Relaxed structures from a DFT study of these cases:
- tetrakis(ethylmethylamido)hafnium adsorbed on wurtzite CoO(0001) with 5.7 bridging OH per nm² (a model of cobalt's native oxide)
- the reaction O-H* + Hf(NEtMe)4 → O-Hf(NEtMe)3* + HNEtMe (Hf(NEtMe)4 = tetrakis(ethylmethylamido)hafnium) on wurtzite CoO(0001) with 5.7 bridging OH per nm² (a model of cobalt's native oxide)
- the reaction Hf(NEtMe)4 → Hf(NEtMe)3* + NEtMe* (with further changes of bonds; Hf(NEtMe)4 = tetrakis(ethylmethylamido)hafnium) on wurtzite CoO(0001) with 5.7 bridging OH per nm² (a model of cobalt's native oxide)

They can include metastable forms and reference structures, such as a clean host or a free molecule. Learned potentials proposed many of the starting structures, and made any amorphous part.

A slab (C12Co48H48HfN4O56), relaxed in r2SCAN+rVV10 with the first 40 atoms held:
169
Lattice="12.7368 0 0 -6.3684 11.0304 0 0 0 32.5" pbc="T T F"
H 1.754 0.906 6.001
H 8.122 0.905 6.001
H 0.161 3.662 6
H 6.529 3.664 6.001
H -1.429 6.42 6.001
H 4.937 6.42 6.001
H -3.023 9.176 6.001
H 3.343 9.178 6.001
O 1.616 0.842 6.953
O 7.983 0.842 6.953
O 4.662 0.851 7.036
O 11.029 0.853 7.035
O 0.023 3.598 6.952
O 3.07 3.609 7.035
O 6.391 3.6 6.953
O 9.437 3.61 7.036
O -1.568 6.356 6.953
O 1.477 6.366 7.036
O 4.799 6.357 6.953
O 7.845 6.368 7.035
O -3.161 9.113 6.953
O -0.115 9.124 7.035
O 3.206 9.114 6.953
O 6.253 9.126 7.036
Co -0.131 1.685 7.573
Co 6.238 1.686 7.574
Co -1.722 4.443 7.574
Co 4.645 4.444 7.574
Co -3.314 7.199 7.574
Co 3.053 7.201 7.574
Co -4.906 9.958 7.574
Co 1.46 9.959 7.574
Co 3.228 1.888 7.74
Co 9.595 1.89 7.74
Co 1.635 4.645 7.739
Co 8.002 4.647 7.74
Co 0.044 7.403 7.741
Co 6.411 7.405 7.74
Co -1.55 10.16 7.74
Co 4.818 10.162 7.739
O 6.402 1.809 9.494
O -0.067 1.86 9.515
O 4.742 4.538 9.518
O -1.66 4.623 9.516
O 3.161 7.301 9.508
O -3.251 7.375 9.522
O -4.835 10.13 9.526
O 1.558 10.052 9.515
O 3.236 1.824 9.704
O 9.57 1.914 9.705
O 1.64 4.588 9.703
O 7.963 4.672 9.706
O 0.043 7.341 9.7
O 6.363 7.429 9.708
O -1.55 10.059 9.689
O 4.788 10.182 9.706
Co 7.979 0.864 10.133
Co 1.535 0.951 10.12
Co 6.358 3.647 10.132
Co -0.05 3.713 10.116
Co 4.76 6.39 10.129
Co -1.638 6.471 10.144
Co 3.175 9.151 10.112
Co -3.234 9.216 10.165
Co 4.862 0.885 10.29
Co 11.137 0.991 10.411
Co 3.212 3.671 10.411
Co 9.542 3.756 10.403
Co 1.623 6.432 10.409
Co 7.943 6.513 10.402
Co 0.033 9.166 10.429
Co 6.36 9.268 10.419
O 8.084 0.674 12.035
O 6.411 3.442 12.036
O -0.116 3.699 12.03
O 4.832 6.187 12.033
O 3.266 8.963 12.011
O 1.496 1.004 12.057
O -1.693 6.456 12.059
O -3.285 9.236 12.089
O 4.987 0.814 12.249
O 11.096 1.04 12.418
O 3.2 3.582 12.413
O 9.466 3.81 12.41
O 1.643 6.42 12.375
O 7.881 6.564 12.411
O 0.052 9.144 12.402
O 6.327 9.336 12.433
Co 3.266 1.635 12.637
Co 6.601 1.693 12.824
Co 0.007 1.979 12.834
Co 4.913 4.433 12.833
Co -1.587 4.693 12.806
Co 3.347 7.212 12.821
Co -3.169 7.455 12.789
Co 1.76 9.939 12.826
Co -4.741 10.261 12.835
Co 9.387 1.899 12.895
Co 7.742 4.653 12.889
Co 6.163 7.41 12.884
Co 4.582 10.152 12.899
Co 1.441 4.547 13.003
Co -0.109 7.278 13.077
Co -1.667 10.051 13.061
O 3.061 0.087 14.035
O -0.237 5.474 14.068
O -1.804 8.229 14.1
O 7.925 1.994 14.26
H 2.008 2.367 14.27
O 1.185 2.883 14.312
O 6.29 4.727 14.263
O 4.721 7.482 14.258
O 3.119 10.164 14.268
H 7.774 2.758 14.829
H 6.141 5.49 14.833
H 4.568 8.245 14.828
H 11.714 0.25 14.916
H 2.93 0.522 14.918
H 2.985 10.895 14.881
H -0.028 5.273 15.007
H 2.606 5.059 15.116
H -1.88 8.199 15.057
H 3.69 3.302 15.154
H 4.787 1.961 15.464
H 1.863 6.605 15.498
H 10.008 1.741 15.618
H 0.542 0.268 15.737
H -2.134 4.133 15.713
C 12.21 0.465 15.883
C 3.984 2.57 15.913
C 2.17 5.644 15.936
N 2.857 1.74 16.339
N -0.758 1.826 16.306
H 0.088 7.541 16.443
C 10.578 2.116 16.485
Hf 1 2.826 16.579
C 10.306 3.602 16.624
N 1.07 4.928 16.569
H 2.99 5.857 16.64
H -1.292 6.441 16.585
H 5.469 10.748 16.604
H 4.447 3.134 16.74
H -4.172 10.089 16.749
H 9.245 3.79 16.801
H 4.295 0.358 16.973
C -0.438 6.863 17.12
C 3.351 0.792 17.343
H 10.175 1.578 17.363
H -1.873 4.027 17.462
C 0.478 5.749 17.628
C -3.981 10.69 17.642
H 1.434 0.037 18.018
H -0.814 7.456 17.958
H 1.279 6.198 18.236
H 3.608 1.313 18.279
H -0.087 5.096 18.297
H -3.561 10.033 18.407
N 0.937 2.666 18.633
H 2.717 3.787 18.696
H -0.582 1.279 18.863
C 1.985 3.339 19.379
C 0.043 1.917 19.494
H -1.493 3.424 19.754
H 2.532 2.642 20.032
H 1.61 4.153 20.015
H 0.627 1.245 20.147
C -0.863 2.781 20.371
H 11.222 2.154 20.984
H -0.288 3.417 21.046

A slab (Co48H16O56), relaxed in r2SCAN+rVV10 with the first 40 atoms held:
120
Lattice="12.7368 0 0 -6.3684 11.0304 0 0 0 32.5" pbc="T T F"
H 1.754 0.906 6.001
H 8.122 0.905 6.001
H 0.161 3.662 6
H 6.529 3.664 6.001
H -1.429 6.42 6.001
H 4.937 6.42 6.001
H -3.023 9.176 6.001
H 3.343 9.178 6.001
O 1.616 0.842 6.953
O 7.983 0.842 6.953
O 4.662 0.851 7.036
O 11.029 0.853 7.035
O 0.023 3.598 6.952
O 3.07 3.609 7.035
O 6.391 3.6 6.953
O 9.437 3.61 7.036
O -1.568 6.356 6.953
O 1.477 6.366 7.036
O 4.799 6.357 6.953
O 7.845 6.368 7.035
O -3.161 9.113 6.953
O -0.115 9.124 7.035
O 3.206 9.114 6.953
O 6.253 9.126 7.036
Co -0.131 1.685 7.573
Co 6.238 1.686 7.574
Co -1.722 4.443 7.574
Co 4.645 4.444 7.574
Co -3.314 7.199 7.574
Co 3.053 7.201 7.574
Co -4.906 9.958 7.574
Co 1.46 9.959 7.574
Co 3.228 1.888 7.74
Co 9.595 1.89 7.74
Co 1.635 4.645 7.739
Co 8.002 4.647 7.74
Co 0.044 7.403 7.741
Co 6.411 7.405 7.74
Co -1.55 10.16 7.74
Co 4.818 10.162 7.739
O 6.319 1.778 9.514
O -0.087 1.887 9.509
O 4.727 4.523 9.526
O -1.657 4.622 9.534
O 3.248 7.334 9.48
O -3.202 7.368 9.54
O 1.561 10.042 9.514
O -4.836 10.185 9.525
O 3.201 1.812 9.726
O 9.495 1.907 9.683
O 1.67 4.564 9.682
O 7.929 4.67 9.694
O -0.01 7.311 9.703
O 6.398 7.427 9.703
O -1.55 10.081 9.706
O 4.794 10.17 9.686
Co 7.916 0.86 10.138
Co 6.34 3.624 10.135
Co -0.042 3.731 10.141
Co 4.808 6.373 10.13
Co -3.253 9.229 10.141
Co 3.186 9.167 10.12
Co 1.492 0.99 10.207
Co 1.668 6.444 10.226
Co 11.095 0.994 10.321
Co -1.655 6.424 10.284
Co 4.794 0.89 10.397
Co 3.213 3.642 10.446
Co 9.518 3.755 10.377
Co 7.977 6.509 10.4
Co 0.035 9.151 10.384
Co 6.377 9.274 10.392
O 7.967 0.652 12.039
O 6.428 3.425 12.038
O 0.093 3.779 12.04
O 4.909 6.177 12.031
O 3.267 8.976 12.016
O 1.346 1.123 12.146
O -3.354 9.288 12.064
O 1.81 6.483 12.16
O 10.971 0.99 12.285
O 9.491 3.814 12.343
O -1.663 6.389 12.255
O 4.833 0.818 12.397
O 7.956 6.569 12.399
O 0.086 9.076 12.385
O 6.322 9.333 12.388
O 3.238 3.587 12.486
Co 9.324 1.896 12.836
Co -0.207 2.028 12.844
Co 1.626 4.657 12.819
Co 0.07 7.167 12.801
Co 3.45 7.241 12.808
Co 1.778 9.944 12.844
Co -4.807 10.329 12.846
Co 3.101 1.674 12.93
Co 6.521 1.682 12.858
Co 4.973 4.438 12.868
Co 7.8 4.646 12.854
Co 6.242 7.415 12.862
Co -3.136 7.515 12.868
Co -1.637 9.942 12.863
Co 4.594 10.159 12.87
Co -1.493 4.574 13.028
O 0.274 5.593 14.063
O 2.555 0.293 14.23
O 4.801 7.507 14.236
O -2.194 8.621 14.245
O 7.921 1.99 14.253
O -1.126 3.04 14.274
O 6.381 4.73 14.257
O 3.154 10.229 14.261
H 10.947 2.623 14.832
H 7.772 2.764 14.81
H 6.253 5.488 14.839
H 4.661 8.258 14.824
H -3.223 10.845 14.821
H 3.006 10.98 14.845
H -1.582 8.25 14.887
H 0.172 5.444 15.005

A slab (C9Co48H39HfN3O56), relaxed in r2SCAN+rVV10 with the first 40 atoms held:
156
Lattice="12.7368 0 0 -6.3684 11.0304 0 0 0 32.5" pbc="T T F"
H 1.754 0.906 6.001
H 8.122 0.905 6.001
H 0.161 3.662 6
H 6.529 3.664 6.001
H -1.429 6.42 6.001
H 4.937 6.42 6.001
H -3.023 9.176 6.001
H 3.343 9.178 6.001
O 1.616 0.842 6.953
O 7.983 0.842 6.953
O 4.662 0.851 7.036
O 11.029 0.853 7.035
O 0.023 3.598 6.952
O 3.07 3.609 7.035
O 6.391 3.6 6.953
O 9.437 3.61 7.036
O -1.568 6.356 6.953
O 1.477 6.366 7.036
O 4.799 6.357 6.953
O 7.845 6.368 7.035
O -3.161 9.113 6.953
O -0.115 9.124 7.035
O 3.206 9.114 6.953
O 6.253 9.126 7.036
Co -0.131 1.685 7.573
Co 6.238 1.686 7.574
Co -1.722 4.443 7.574
Co 4.645 4.444 7.574
Co -3.314 7.199 7.574
Co 3.053 7.201 7.574
Co -4.906 9.958 7.574
Co 1.46 9.959 7.574
Co 3.228 1.888 7.74
Co 9.595 1.89 7.74
Co 1.635 4.645 7.739
Co 8.002 4.647 7.74
Co 0.044 7.403 7.741
Co 6.411 7.405 7.74
Co -1.55 10.16 7.74
Co 4.818 10.162 7.739
O 6.332 1.779 9.512
O -0.094 1.918 9.526
O 4.761 4.529 9.519
O -1.624 4.612 9.524
O 3.177 7.291 9.513
O -3.27 7.409 9.502
O 1.56 10.055 9.511
O -4.875 10.203 9.517
O 3.208 1.787 9.714
O 9.509 1.92 9.693
O 1.681 4.567 9.705
O 7.97 4.671 9.702
O 0.066 7.31 9.697
O 6.35 7.428 9.702
O -1.543 10.067 9.695
O 4.756 10.19 9.69
Co 7.93 0.866 10.142
Co 6.373 3.626 10.121
Co -1.658 6.482 10.083
Co 3.165 9.142 10.11
Co -3.274 9.262 10.104
Co 1.484 1.003 10.201
Co -0.017 3.748 10.214
Co 4.767 6.372 10.156
Co 4.809 0.873 10.38
Co 11.1 1.011 10.357
Co 3.244 3.626 10.41
Co 9.559 3.762 10.395
Co 1.655 6.4 10.407
Co 7.943 6.52 10.383
Co 0.041 9.147 10.384
Co 6.342 9.281 10.373
O 7.999 0.648 12.043
O 6.481 3.414 12.023
O -1.782 6.517 11.985
O 3.236 8.967 12.012
O -3.377 9.328 12.012
O 1.349 1.138 12.143
O 0.073 3.899 12.143
O 4.842 6.161 12.065
O 11.008 1.042 12.343
O 4.887 0.764 12.375
O 3.336 3.487 12.406
O 9.53 3.799 12.388
O 1.704 6.377 12.397
O 7.887 6.564 12.377
O 0.084 9.057 12.376
O 6.277 9.34 12.363
Co -0.068 7.156 12.815
Co 3.391 7.243 12.838
Co -3.219 7.546 12.798
Co -4.848 10.317 12.807
Co 3.154 1.587 12.872
Co 6.541 1.671 12.851
Co 9.328 1.889 12.874
Co -0.163 2.106 12.85
Co 5.018 4.402 12.855
Co 7.823 4.649 12.853
Co -1.563 4.774 12.869
Co 6.185 7.422 12.854
Co -1.648 9.898 12.861
Co 1.757 9.936 12.856
Co 4.563 10.178 12.856
Co 1.741 4.487 13.011
O 2.592 0.185 14.182
O -0.746 5.977 14.25
O 4.777 7.581 14.242
O -2.274 8.578 14.207
O 7.913 1.975 14.269
O 6.421 4.695 14.265
O 3.141 10.23 14.266
O -0.69 3.015 14.548
H 3.851 5.029 14.696
H -1.674 8.051 14.749
H -3.21 10.665 14.736
H 7.763 2.753 14.82
H 4.651 8.369 14.784
H 6.311 5.447 14.858
H 2.997 10.973 14.863
H -1.351 2.547 15.068
H 3.294 2.695 15.149
N 1.906 4.306 15.083
H 2.66 6.258 15.111
H 1.586 2.215 15.15
H 0.941 7.683 15.216
C 2.998 5.253 15.369
C 2.29 2.959 15.519
Hf -0.105 4.897 15.713
H 0.55 9.881 16.109
H 9.9 1.904 16.209
C 0.949 7.768 16.313
H -0.886 8.923 16.513
H 2.333 2.871 16.613
H 2.01 7.908 16.593
C 0.186 9.035 16.698
C 3.545 5.257 16.789
H 4.234 6.098 16.896
N 0.436 6.528 16.878
H 4.096 4.344 17.017
N -1.408 4.112 17.111
H -0.507 2.24 17.23
C 10.1 1.924 17.287
H 9.267 4.62 17.356
H -2.333 5.971 17.365
H 2.738 5.379 17.513
H 10.22 0.893 17.63
C -1.394 2.756 17.623
C -2.464 4.929 17.673
H 9.207 2.33 17.764
H 0.319 9.283 17.752
C 0.454 6.56 18.33
H -1.277 2.765 18.72
H 0.203 5.577 18.732
H 1.446 6.845 18.717
H -0.266 7.278 18.745
H -2.447 4.91 18.775

A slab (C9Co48H39HfN3O56), relaxed in r2SCAN+rVV10 with the first 40 atoms held:
156
Lattice="12.7368 0 0 -6.3684 11.0304 0 0 0 32.5" pbc="T T F"
H 1.754 0.906 6.001
H 8.122 0.905 6.001
H 0.161 3.662 6
H 6.529 3.664 6.001
H -1.429 6.42 6.001
H 4.937 6.42 6.001
H -3.023 9.176 6.001
H 3.343 9.178 6.001
O 1.616 0.842 6.953
O 7.983 0.842 6.953
O 4.662 0.851 7.036
O 11.029 0.853 7.035
O 0.023 3.598 6.952
O 3.07 3.609 7.035
O 6.391 3.6 6.953
O 9.437 3.61 7.036
O -1.568 6.356 6.953
O 1.477 6.366 7.036
O 4.799 6.357 6.953
O 7.845 6.368 7.035
O -3.161 9.113 6.953
O -0.115 9.124 7.035
O 3.206 9.114 6.953
O 6.253 9.126 7.036
Co -0.131 1.685 7.573
Co 6.238 1.686 7.574
Co -1.722 4.443 7.574
Co 4.645 4.444 7.574
Co -3.314 7.199 7.574
Co 3.053 7.201 7.574
Co -4.906 9.958 7.574
Co 1.46 9.959 7.574
Co 3.228 1.888 7.74
Co 9.595 1.89 7.74
Co 1.635 4.645 7.739
Co 8.002 4.647 7.74
Co 0.044 7.403 7.741
Co 6.411 7.405 7.74
Co -1.55 10.16 7.74
Co 4.818 10.162 7.739
O 6.334 1.776 9.512
O -0.092 1.916 9.527
O 4.761 4.525 9.52
O -1.623 4.609 9.525
O 3.177 7.287 9.513
O -3.268 7.407 9.502
O 1.562 10.053 9.51
O -4.873 10.2 9.517
O 3.21 1.786 9.714
O 9.511 1.918 9.694
O 1.681 4.564 9.705
O 7.971 4.67 9.702
O 0.067 7.307 9.697
O 6.351 7.425 9.702
O -1.542 10.066 9.696
O 4.757 10.187 9.689
Co 7.932 0.863 10.141
Co 6.375 3.624 10.122
Co -1.657 6.479 10.083
Co 3.167 9.138 10.109
Co -3.273 9.26 10.105
Co 1.486 1.001 10.2
Co -0.017 3.744 10.216
Co 4.769 6.368 10.154
Co 4.811 0.873 10.38
Co 11.101 1.008 10.357
Co 3.243 3.624 10.412
Co 9.559 3.76 10.396
Co 1.656 6.396 10.407
Co 7.944 6.518 10.384
Co 0.043 9.145 10.38
Co 6.343 9.279 10.373
O 7.999 0.646 12.043
O 6.481 3.412 12.023
O -1.784 6.515 11.985
O 3.238 8.964 12.012
O -3.376 9.325 12.013
O 1.349 1.134 12.142
O 0.071 3.896 12.146
O 4.843 6.159 12.063
O 11.009 1.039 12.342
O 4.887 0.764 12.375
O 3.332 3.485 12.409
O 9.529 3.796 12.39
O 1.705 6.373 12.397
O 7.889 6.562 12.378
O 0.086 9.054 12.372
O 6.277 9.337 12.363
Co -0.068 7.154 12.811
Co 3.391 7.24 12.837
Co -3.218 7.545 12.801
Co -4.848 10.314 12.807
Co 3.153 1.584 12.875
Co 6.542 1.669 12.852
Co 9.329 1.887 12.873
Co -0.162 2.101 12.852
Co 5.015 4.4 12.854
Co 7.821 4.648 12.855
Co -1.564 4.772 12.869
Co 6.186 7.419 12.854
Co -1.644 9.898 12.856
Co 1.757 9.934 12.854
Co 4.563 10.176 12.855
Co 1.738 4.485 13.016
O 2.589 0.183 14.185
O -0.739 5.974 14.245
O 4.777 7.574 14.243
O -2.268 8.581 14.207
O 7.914 1.973 14.27
O 6.416 4.693 14.266
O 3.141 10.226 14.267
O -0.686 3.004 14.552
H 3.847 5.025 14.712
H -3.205 10.657 14.725
H 7.767 2.751 14.821
H -1.668 8.062 14.756
H 4.65 8.364 14.783
H 6.302 5.451 14.851
H 2.994 10.973 14.859
H -1.353 2.535 15.065
H 3.292 2.698 15.149
N 1.9 4.305 15.09
H 2.653 6.258 15.106
H 1.585 2.213 15.16
H 0.933 7.674 15.222
C 2.989 5.255 15.377
C 2.29 2.959 15.524
Hf -0.115 4.894 15.713
H 0.561 9.873 16.1
H 9.888 1.918 16.171
C 0.943 7.759 16.319
H -0.879 8.934 16.535
H 2.34 2.873 16.618
H 2.005 7.886 16.599
C 0.197 9.036 16.704
C 3.525 5.273 16.8
H 4.221 6.108 16.902
N 0.414 6.526 16.883
H 4.065 4.358 17.046
N -1.442 4.117 17.093
H -0.525 2.257 17.233
C 10.084 1.918 17.25
H 9.225 4.602 17.31
H -2.392 5.968 17.319
H 2.713 5.412 17.516
H 10.219 0.882 17.572
C -1.425 2.763 17.608
C -2.514 4.928 17.636
H 9.182 2.3 17.73
H 0.347 9.295 17.753
C 0.411 6.562 18.334
H -1.328 2.775 18.707
H -2.511 4.919 18.738
H 0.14 5.584 18.735
H 1.402 6.833 18.736
H -0.304 7.292 18.737

A slab (C12Co48H48HfN4O56), relaxed in r2SCAN+rVV10 with the first 40 atoms held:
169
Lattice="12.7368 0 0 -6.3684 11.0304 0 0 0 32.5" pbc="T T F"
H 1.754 0.906 6
H 8.122 0.905 6.001
H 0.161 3.662 6
H 6.529 3.664 6.001
H -1.429 6.42 6.001
H 4.937 6.42 6
H -3.023 9.176 6.001
H 3.343 9.178 6.001
O 1.616 0.842 6.953
O 7.983 0.842 6.953
O 4.662 0.851 7.036
O 11.029 0.853 7.035
O 0.023 3.598 6.952
O 3.07 3.609 7.035
O 6.391 3.6 6.953
O 9.437 3.61 7.036
O -1.568 6.356 6.953
O 1.477 6.366 7.036
O 4.799 6.357 6.953
O 7.845 6.368 7.035
O -3.161 9.113 6.953
O -0.115 9.124 7.035
O 3.206 9.114 6.953
O 6.253 9.126 7.036
Co -0.131 1.685 7.573
Co 6.238 1.686 7.574
Co -1.722 4.443 7.574
Co 4.645 4.444 7.574
Co -3.314 7.199 7.574
Co 3.053 7.201 7.574
Co -4.906 9.958 7.574
Co 1.46 9.959 7.574
Co 3.228 1.888 7.74
Co 9.595 1.89 7.74
Co 1.635 4.645 7.739
Co 8.002 4.647 7.74
Co 0.044 7.403 7.741
Co 6.411 7.405 7.739
Co -1.55 10.16 7.74
Co 4.818 10.162 7.739
O 6.319 1.769 9.518
O -0.016 1.914 9.495
O 4.816 4.596 9.489
O -3.249 7.362 9.507
O 3.136 7.384 9.539
O -4.897 10.159 9.518
O -1.644 4.546 9.552
O 1.527 10.085 9.57
O 3.211 1.823 9.67
O 9.456 1.888 9.685
O 1.624 4.586 9.704
O 8.009 4.634 9.709
O 0.02 7.305 9.697
O 6.379 7.429 9.697
O -1.615 10.062 9.683
O 4.702 10.097 9.684
Co 11.122 0.971 10.137
Co 6.382 3.635 10.101
Co -1.668 6.414 10.125
Co 4.747 6.445 10.103
Co -3.307 9.21 10.131
Co 1.541 0.963 10.177
Co 4.746 0.866 10.35
Co 7.898 0.883 10.257
Co -0.031 3.705 10.26
Co 3.262 3.677 10.294
Co 3.101 9.185 10.312
Co 1.632 6.424 10.381
Co 7.951 6.485 10.373
Co -0.036 9.155 10.368
Co 6.316 9.27 10.405
Co 9.555 3.696 10.47
O 11.186 1.067 12.037
O 6.553 3.411 12.014
O 4.793 6.262 12.004
O -1.777 6.419 12.041
O -3.455 9.182 12.027
O 1.595 1.028 12.084
O 3.437 3.633 12.21
O 0.018 3.752 12.223
O 8.006 0.85 12.256
O -0.147 9.055 12.337
O 3.133 9.194 12.297
O 4.693 0.753 12.355
O 1.721 6.391 12.38
O 7.866 6.493 12.356
O 6.212 9.33 12.401
Co 6.304 1.62 12.456
O 9.55 3.674 12.5
Co 0.026 1.922 12.808
Co 5.048 4.5 12.764
Co -0.08 7.15 12.789
Co -3.248 7.436 12.826
Co 6.19 7.415 12.829
Co -4.861 10.255 12.813
Co 1.748 4.47 12.878
Co 7.863 4.605 12.915
Co -1.551 4.693 12.919
Co 3.376 7.328 12.854
Co 1.457 10.023 12.864
Co 9.63 1.738 12.972
Co 4.612 10.369 12.987
Co 3.095 1.845 13.097
Co -1.886 9.918 13.075
O -3.484 10.984 14.108
O 6.358 4.763 14.201
O -0.572 5.866 14.233
O 2.074 3.136 14.294
O 4.802 7.446 14.254
O -2.315 8.348 14.291
O 10.141 0.468 14.46
O -0.008 0.857 14.475
H 6.199 5.542 14.748
H -1.697 7.758 14.738
H 0.897 0.825 14.811
H 0.073 5.496 14.844
H 6.713 0.902 14.853
H 4.813 8.117 14.942
N 1.343 10.109 14.91
H 1.46 2.891 14.997
H -3.401 10.742 15.033
H 8.877 2.878 15.149
H 9.474 4.54 15.117
H 2.099 8.153 15.09
H -0.697 10.533 15.135
H 2.246 10.58 15.09
H 0.351 8.31 15.336
C 0.266 10.99 15.409
C 1.318 8.78 15.533
C 9.351 3.653 15.771
Hf 11.217 1.212 16.033
H 3.947 9.386 15.954
N 10.667 3.179 16.181
H -5.063 10.558 16.18
H 2.95 1.465 16.442
H -1.432 5.176 16.406
H 7.457 4.393 16.45
H 1.48 8.815 16.613
H 5.526 9.521 16.764
C 6.693 0.243 16.899
H -0.267 3.947 16.946
C 8.382 4.019 16.891
C -1.329 4.203 16.903
C 4.479 9.225 16.898
C 1.371 0.114 17.106
N 0.281 1.065 17.147
H 4.463 8.157 17.126
H -2.83 10.971 17.149
H 7.704 0.561 17.164
C 2.773 0.721 17.225
H 5.992 1.04 17.153
H 8.137 3.15 17.502
H 8.791 4.796 17.54
H 0.065 10.399 17.498
N 10.099 0.412 17.634
H -1.674 4.326 17.94
H -5.113 10.406 17.922
C 3.819 10.045 17.991
H 2.912 1.21 18.19
H 2.818 9.628 18.212
C 0.149 1.608 18.489
H -0.754 2.213 18.583
H 9.659 2.234 18.59
C 9.628 1.162 18.78
H 0.988 2.263 18.763
H 4.395 9.918 18.926
H 8.59 0.902 19.052
H 0.088 0.813 19.251
H 10.237 0.965 19.676

A slab (C12Co48H48HfN4O56), relaxed in r2SCAN+rVV10 with the first 40 atoms held:
169
Lattice="12.7368 0 0 -6.3684 11.0304 0 0 0 32.5" pbc="T T F"
H 1.754 0.906 6.001
H 8.122 0.905 6.001
H 0.161 3.662 6
H 6.529 3.664 6.001
H -1.429 6.42 6.001
H 4.937 6.42 6.001
H -3.023 9.176 6.001
H 3.343 9.177 6.001
O 1.616 0.841 6.953
O 7.983 0.842 6.953
O 4.662 0.851 7.036
O 11.029 0.853 7.035
O 0.023 3.599 6.952
O 3.07 3.609 7.035
O 6.391 3.6 6.953
O 9.437 3.61 7.036
O -1.568 6.356 6.953
O 1.477 6.366 7.036
O 4.799 6.357 6.953
O 7.845 6.368 7.035
O -3.161 9.113 6.953
O -0.115 9.124 7.035
O 3.206 9.114 6.953
O 6.253 9.125 7.036
Co -0.131 1.685 7.573
Co 6.237 1.686 7.574
Co -1.722 4.443 7.574
Co 4.645 4.444 7.574
Co -3.314 7.199 7.574
Co 3.053 7.201 7.574
Co -4.906 9.958 7.574
Co 1.461 9.959 7.574
Co 3.227 1.888 7.74
Co 9.595 1.89 7.74
Co 1.635 4.645 7.739
Co 8.002 4.647 7.74
Co 0.044 7.403 7.741
Co 6.411 7.405 7.739
Co -1.549 10.16 7.74
Co 4.818 10.162 7.739
O 6.333 1.821 9.543
O -0.071 1.901 9.5
O 4.76 4.528 9.522
O -1.638 4.692 9.488
O 3.169 7.32 9.513
O -3.302 7.375 9.525
O 1.548 10.122 9.537
O -4.872 10.152 9.513
O 3.213 1.788 9.686
O 9.526 1.883 9.712
O 1.666 4.568 9.691
O 7.922 4.673 9.696
O 0.067 7.334 9.703
O 6.365 7.408 9.705
O -1.56 10.036 9.691
O 4.762 10.154 9.695
Co 1.51 0.964 10.144
Co -0.052 3.754 10.101
Co 4.761 6.379 10.135
Co -1.664 6.531 10.137
Co -3.281 9.224 10.138
Co 3.139 9.167 10.133
Co 7.904 0.911 10.229
Co 6.348 3.656 10.24
Co 4.8 0.857 10.337
Co 11.15 0.976 10.33
Co 9.549 3.786 10.277
Co 3.236 3.622 10.383
Co 1.651 6.403 10.38
Co 0.042 9.166 10.4
Co 6.348 9.248 10.397
Co 7.923 6.494 10.459
O -0.142 3.815 12.006
O 4.821 6.199 12.038
O -1.731 6.64 12.048
O 3.174 9.007 12.045
O 1.402 1.032 12.054
O -3.388 9.291 12.051
O 7.975 0.866 12.215
O 6.469 3.576 12.168
O 9.59 3.839 12.232
O 4.803 0.716 12.303
O 11.131 1.002 12.328
O 3.259 3.486 12.358
O 1.71 6.292 12.365
O 0.125 9.107 12.401
O 6.287 9.297 12.391
O 7.86 6.508 12.469
Co 9.495 1.975 12.646
Co -0.04 2.052 12.832
Co -1.566 4.848 12.79
Co 3.345 7.235 12.809
Co 3.128 1.596 12.89
Co 6.37 1.755 12.856
Co 1.569 4.387 12.863
Co 4.874 4.449 12.909
Co 0.01 7.195 12.868
Co 6.167 7.383 12.896
Co -3.255 7.532 12.881
Co -1.657 9.875 12.862
Co 1.754 10.058 12.9
Co 4.589 10.147 12.875
Co -4.84 10.291 12.856
Co 7.914 4.577 13.034
O 2.507 0.288 14.241
O 0.872 3.111 14.217
O -0.563 5.856 14.197
O 4.682 7.565 14.24
O -2.254 8.594 14.249
O 3.177 10.283 14.278
H 8.746 2.165 14.645
H 10.189 3.279 14.6
H -2.958 5.652 14.582
O 6.056 2.198 14.697
O 5.404 4.926 14.709
H 0.023 5.366 14.785
H 4.538 8.304 14.842
H 1.426 2.673 14.872
H 5.101 5.829 14.907
H -1.664 8.13 14.853
H -3.308 10.843 14.869
N 8.284 4.195 14.985
H 3.137 10.94 14.981
C 9.214 3.072 15.086
H 5.376 1.682 15.155
H 8.262 6.261 15.249
H 3.408 3.398 15.252
C 8.983 5.445 15.334
H 9.438 2.784 16.118
H 6.631 6.953 16.072
H 7.198 0.799 16.274
C 3.232 3.18 16.316
Hf 6.295 3.718 16.303
H 2.544 2.313 16.357
H 1.584 4.599 16.457
C -3.076 5.514 16.695
H -2.292 4.762 16.8
H 3.184 5.273 16.842
H -2.611 6.495 16.814
N 4.492 2.817 16.934
C 2.544 4.394 16.943
H 4.305 7.343 16.99
C 6.418 6.853 17.141
H 5.383 8.752 17.088
H 8.722 0.796 17.186
C 7.648 1.063 17.234
N 7.463 2.471 17.52
N 6.261 5.448 17.451
H 8.928 5.378 17.489
C 5.21 7.737 17.459
H 7.294 7.27 17.671
H 7.205 0.401 17.992
H 3.63 1.208 18.007
H 2.351 4.235 18.005
C 4.275 2.088 18.169
H 9.351 2.693 18.432
H 5.027 7.813 18.531
H 5.228 1.742 18.568
C 8.281 2.875 18.653
H 8.178 3.952 18.791
C 5.891 5.239 18.842
H 3.791 2.691 18.953
H 5.877 4.172 19.08
H 4.892 5.627 19.079
H 6.607 5.718 19.531
H 8.131 1.109 19.933
C 7.947 2.183 19.975
H 6.899 2.338 20.241
H 8.565 2.591 20.778
